Relaxed structures: Pm-3m YB6(111) on I41/amd YPO4(110)

1 cell of YB6(111) on 1 of YPO4(110), with [1-10] along [1-1-1]; the film is strained by +4.2% and −3.0% in the plane and −0.4% along its normal. The learned potential PET-MAD placed the film on the substrate, for up to three pairs of terminations. DFT then relaxed up to 6 Å on each side of the interface, with the rest of the substrate held and the rest of the film rigid, and the same atoms of each slab alone.

The interface (30 B, 32 O, 8 P and 13 Y atoms), relaxed in r2SCAN+rVV10:
83
Lattice="5.7099 0 0 -2.5345 5.1166 0 0 0 44.8" pbc="T T F"
O 4.504 1.251 7.194
O -1.315 3.855 7.183
P 4.443 2.556 7.987
Y 0.317 5.115 8.19
O 3.165 2.28 8.877
O 0.002 2.838 8.889
O 1.24 0.347 9.7
O 1.929 4.772 9.706
P 5.708 0.001 10.546
Y 1.588 2.558 10.517
O -0.208 1.264 11.395
O 3.384 3.852 11.391
O 2.641 1.261 12.112
O 0.535 3.855 12.113
P 2.855 0 12.969
Y -1.267 2.558 12.969
O 4.082 0.364 13.82
O -0.907 4.753 13.82
O 0.36 2.194 14.544
O 2.815 2.922 14.544
Y 0 0 15.395
P 1.588 2.558 15.395
O 1.806 1.297 16.246
O 1.369 3.82 16.246
O 4.661 1.297 16.969
O -1.486 3.82 16.969
Y 2.855 0 17.82
P -1.267 2.558 17.82
O 3.215 2.194 18.671
O -0.04 2.922 18.671
O 1.227 0.364 19.395
O 1.948 4.753 19.395
P 0 0 20.246
Y 1.588 2.558 20.246
O -0.222 1.268 21.09
O 3.395 3.855 21.1
O 0.549 3.862 21.835
O 2.615 1.267 21.854
P 2.862 0.002 22.704
Y -1.265 2.559 22.667
O 4.103 0.386 23.532
O -0.883 4.724 23.572
O 0.38 2.113 24.198
O 2.846 2.954 24.283
P 1.571 2.565 25.066
Y 0.003 0.001 25.152
O 1.196 3.88 25.788
O 1.818 1.369 25.988
B 1.567 4.104 27.39
B 5 0.391 27.742
B 3.212 4.085 27.756
Y 2.53 1.351 28.19
B 0.458 3.352 28.371
B -0.442 1.845 28.467
B -1.259 3.399 28.519
B 0.551 2.369 29.845
B -0.234 3.908 29.877
B -1.175 2.415 29.963
Y 2.839 4.791 30.37
B 2.484 0.147 30.809
B 1.665 1.691 30.836
B 3.404 1.657 30.879
B 1.62 0.65 32.257
B 3.354 0.618 32.252
B 2.536 2.153 32.28
Y -0.231 2.839 32.746
B 2.723 3.511 33.177
B -2.053 5.007 33.181
B 1.93 5.048 33.21
B 5.365 0.416 34.608
B 1.885 4.019 34.604
B 3.64 3.979 34.584
Y 2.556 1.112 35.011
B -0.171 1.77 35.518
B 0.75 3.262 35.515
B -0.963 3.291 35.551
B 0.747 2.24 36.955
B -0.963 2.285 37.002
B -0.062 3.748 37.002
Y 2.785 4.487 37.109
B 2.696 0.083 37.689
B 3.55 1.443 37.694
B 1.949 1.494 37.671

The strained slab of Pm-3m YB6(111) alone (30 B and 5 Y atoms), relaxed in r2SCAN+rVV10:
35
Lattice="5.7099 0 0 -2.5345 5.1166 0 0 0 23.04" pbc="T T F"
B 5.055 0.551 6.461
B 1.73 4.279 6.502
B 3.35 4.296 6.533
Y 2.346 1.03 7.076
B -0.419 1.984 7.194
B 0.542 3.422 7.222
B -1.195 3.51 7.298
B 0.52 2.376 8.647
B 4.503 2.428 8.689
B -0.254 3.916 8.722
Y 2.652 4.552 9.259
B 2.449 0.151 9.645
B 1.621 1.689 9.635
B 3.371 1.663 9.615
B 3.34 0.656 11.042
B 1.603 0.684 11.063
B 2.529 2.187 11.051
Y -0.245 2.869 11.53
B 2.709 3.541 11.961
B -2.067 5.037 11.964
B 1.916 5.078 11.994
B 5.351 0.446 13.392
B 1.871 4.049 13.388
B 3.626 4.009 13.368
Y 2.542 1.142 13.795
B -0.185 1.8 14.302
B -0.977 3.321 14.335
B 0.736 3.292 14.299
B 0.733 2.27 15.739
B -0.978 2.315 15.786
B -0.076 3.778 15.786
Y 2.771 4.517 15.893
B 2.682 0.113 16.473
B 1.935 1.524 16.455
B 3.535 1.473 16.478
